Relaxed surfaces of ZrTlSc2Se2P2 (R-3m)

Miller indices refer to the conventional cell with roughly a = 3.8 Å, c = 42.5 Å. A slab's termination, or an adsorbate's site, needn't be the most stable one. Unless it was free, the lattice is the bulk crystal's, which may come from another functional.

A (0001) slab (4 P, 4 Sc, 4 Se, 2 Tl and 2 Zr atoms), relaxed in r2SCAN:
16
Lattice="3.809 0 0 0 6.5974 0 0 0 28.9804" pbc="T T F"
Tl 0 6.552 7.896
Se 1.905 1.121 9.882
Se 0 4.376 9.891
Sc 1.905 5.484 11.419
Sc 0 2.216 11.477
P 0 0.003 12.957
P 1.905 3.298 12.965
Zr 1.905 1.1 14.49
Zr 0 4.398 14.49
P 0 2.196 16.023
P 1.905 5.499 16.016
Sc 0 6.58 17.503
Sc 1.905 3.312 17.562
Se 1.905 1.078 19.098
Se 0 4.42 19.09
Tl 0 2.244 21.085

A (0001) slab (2 P, 2 Sc, 2 Se, 1 Tl and 1 Zr atoms), relaxed in r2SCAN with the first 3 atoms held:
8
Lattice="3.809 0 0 -1.9045 3.2987 0 0 0 26.5847" pbc="T T F"
Zr 0 0 12.095
P 1.905 1.1 13.622
Sc 0 2.199 15.132
Se 0 0 7.508
Sc 1.905 1.1 8.896
P 0 2.199 10.592
Se 0 0 16.753
Tl 1.905 1.1 18.982
